Relaxed structures: Ga2GeO5

In Ga2GeO5, one Ge atom in 4 was replaced by Cr, Fe or Ta. All runs used one cell of 32 atoms, in which the atoms and the lattice relaxed.

Cr substituting for Ge in Ga2GeO5 (Pnnm), 1 in 4, spin-polarized, relaxed in r2SCAN:
32
Lattice="0 0 5.8599 8.0817 0.0719 0 0.0735 8.333 0" pbc="T T T"
O 0.623 1.128 0
Ge 6.095 2.117 0
Ga 1.089 2.963 0
O 4.612 3.063 0
O 7.288 3.376 0
O 0.85 4.909 0
O 3.42 5.336 0
Ga 7.066 5.346 0
Cr 1.824 6.345 0
O 7.817 7.176 0
Ga 0.038 0.02 1.45
O 6.246 1.079 1.414
O 2.201 3.119 1.506
Ga 4.009 4.229 1.485
O 5.959 5.309 1.496
O 1.92 7.319 1.474
O 3.252 0.857 2.93
O 0.556 1.195 2.93
Ga 5.114 1.229 2.93
Ge 2.066 2.116 2.93
O 4.653 3.087 2.93
O 3.484 5.35 2.93
Ge 6.125 6.3 2.93
Ga 3.095 7.201 2.93
O 7.609 7.267 2.93
O 4.945 7.567 2.93
Ga 0.038 0.02 4.41
O 6.246 1.079 4.446
O 2.201 3.119 4.354
Ga 4.009 4.229 4.375
O 5.959 5.309 4.364
O 1.92 7.319 4.386

Cr substituting for Ge in Ga2GeO5 (Pnnm), 1 in 4, spin-polarized, relaxed in PBEsol:
32
Lattice="0 0 5.8821 8.0789 0.0727 0 0.0741 8.3543 0" pbc="T T T"
O 0.615 1.132 0
Ge 6.099 2.12 0
Ga 1.092 2.97 0
O 4.603 3.068 0
O 7.289 3.392 0
O 0.855 4.923 0
O 3.41 5.356 0
Ga 7.062 5.361 0
Cr 1.813 6.365 0
O 7.839 7.188 0
O 6.245 1.072 1.42
Ga 0.04 0.02 1.458
O 2.198 3.14 1.511
Ga 4.008 4.245 1.487
O 5.951 5.314 1.499
O 1.921 7.332 1.474
O 3.25 0.852 2.941
O 0.549 1.203 2.941
Ga 5.114 1.236 2.941
Ge 2.072 2.129 2.941
O 4.638 3.093 2.941
O 3.497 5.367 2.941
Ge 6.118 6.312 2.941
Ga 3.09 7.218 2.941
O 7.616 7.278 2.941
O 4.944 7.595 2.941
Ga 0.04 0.02 4.424
O 2.198 3.14 4.371
Ga 4.008 4.245 4.395
O 5.951 5.314 4.383
O 1.921 7.332 4.408
O 6.245 1.072 4.462

Fe substituting for Ge in Ga2GeO5 (Pnnm), 1 in 4, spin-polarized, relaxed in r2SCAN:
32
Lattice="0 0 5.8709 8.0879 -0.028 0 -0.0288 8.2988 0" pbc="T T T"
O 0.578 1.129 0
Ge 6.121 2.045 0
Ga 1.079 2.944 0
O 4.622 2.972 0
O 7.308 3.343 0
O 0.836 4.967 0
O 3.466 5.222 0
Ga 6.993 5.307 0
Fe 1.977 6.235 0
O 7.447 7.133 0
O 6.246 1.042 1.432
Ga -0.012 8.28 1.438
O 2.188 3.085 1.506
Ga 4.035 4.123 1.505
O 5.872 5.18 1.506
O 1.772 7.273 1.471
O 3.231 0.814 2.935
O 0.532 1.168 2.935
Ga 5.107 1.15 2.935
Ge 2.041 2.072 2.935
O 4.641 3.002 2.935
O 3.438 5.272 2.935
Ge 5.984 6.196 2.935
Ga 2.932 7.122 2.935
O 7.482 7.127 2.935
O 4.811 7.474 2.935
O 6.246 1.042 4.439
O 2.188 3.085 4.365
Ga 4.035 4.123 4.366
O 5.872 5.18 4.365
O 1.772 7.273 4.4
Ga -0.012 8.28 4.433

Fe substituting for Ge in Ga2GeO5 (Pnnm), 1 in 4, spin-polarized, relaxed in PBEsol:
32
Lattice="0 0 5.8927 8.0837 -0.0355 0 -0.0365 8.3165 0" pbc="T T T"
O 0.56 1.137 0
Ge 6.126 2.039 0
Ga 1.078 2.957 0
O 4.613 2.967 0
O 7.306 3.354 0
O 0.842 4.987 0
O 3.464 5.235 0
Ga 6.992 5.318 0
Fe 1.984 6.246 0
O 7.421 7.149 0
O 6.243 1.03 1.441
Ga -0.027 8.298 1.444
O 2.185 3.104 1.511
Ga 4.04 4.126 1.508
O 5.865 5.172 1.509
O 1.762 7.284 1.467
O 3.224 0.804 2.946
Ga 5.104 1.147 2.946
O 0.521 1.173 2.946
Ge 2.041 2.081 2.946
O 4.624 2.998 2.946
O 3.457 5.284 2.946
Ge 5.961 6.196 2.946
Ga 2.913 7.129 2.946
O 7.476 7.126 2.946
O 4.796 7.492 2.946
O 2.185 3.104 4.382
Ga 4.04 4.126 4.384
O 5.865 5.172 4.384
O 1.762 7.284 4.426
Ga -0.027 8.298 4.448
O 6.243 1.03 4.452

Ta substituting for Ge in Ga2GeO5 (Pnnm), 1 in 4, relaxed in r2SCAN:
32
Lattice="0 0 5.9276 8.199 0.0415 0 0.0427 8.4021 0" pbc="T T T"
O 0.609 1.11 0
Ge 6.139 2.118 0
Ga 1.093 2.946 0
O 4.664 3.099 0
O 7.37 3.349 0
O 0.81 4.908 0
Ga 7.114 5.323 0
O 3.498 5.377 0
Ta 1.922 6.399 0
O 7.916 7.19 0
O 6.307 1.064 1.424
Ga 8.114 0.124 1.473
O 2.243 3.125 1.515
Ga 4.117 4.203 1.54
O 5.99 5.327 1.506
O 1.953 7.421 1.544
O 3.308 0.871 2.964
O 0.548 1.208 2.964
Ga 5.177 1.213 2.964
Ge 2.078 2.121 2.964
O 4.763 3.086 2.964
O 3.52 5.374 2.964
Ge 6.196 6.317 2.964
Ga 3.167 7.28 2.964
O 7.677 7.317 2.964
O 5.008 7.607 2.964
O 2.243 3.125 4.413
Ga 4.117 4.203 4.388
O 5.99 5.327 4.421
O 1.953 7.421 4.384
Ga 8.114 0.124 4.455
O 6.307 1.064 4.504

Ta substituting for Ge in Ga2GeO5 (Pnnm), 1 in 4, relaxed in PBEsol:
32
Lattice="0 0 5.9508 8.2028 0.0377 0 0.0386 8.4217 0" pbc="T T T"
O 0.605 1.112 0
Ge 6.147 2.119 0
Ga 1.097 2.953 0
O 4.657 3.102 0
O 7.379 3.361 0
O 0.81 4.923 0
Ga 7.114 5.335 0
O 3.498 5.395 0
Ta 1.922 6.417 0
O 7.927 7.199 0
O 6.305 1.055 1.43
Ga 8.117 0.118 1.479
O 2.245 3.143 1.519
Ga 4.119 4.21 1.545
O 5.985 5.327 1.51
O 1.948 7.437 1.548
O 3.309 0.865 2.975
O 0.539 1.214 2.975
Ga 5.18 1.216 2.975
Ge 2.082 2.131 2.975
O 4.758 3.089 2.975
O 3.529 5.386 2.975
Ge 6.187 6.325 2.975
Ga 3.16 7.291 2.975
O 7.684 7.323 2.975
O 5.003 7.629 2.975
O 2.245 3.143 4.432
Ga 4.119 4.21 4.406
O 5.985 5.327 4.441
O 1.948 7.437 4.403
Ga 8.117 0.118 4.471
O 6.305 1.055 4.521
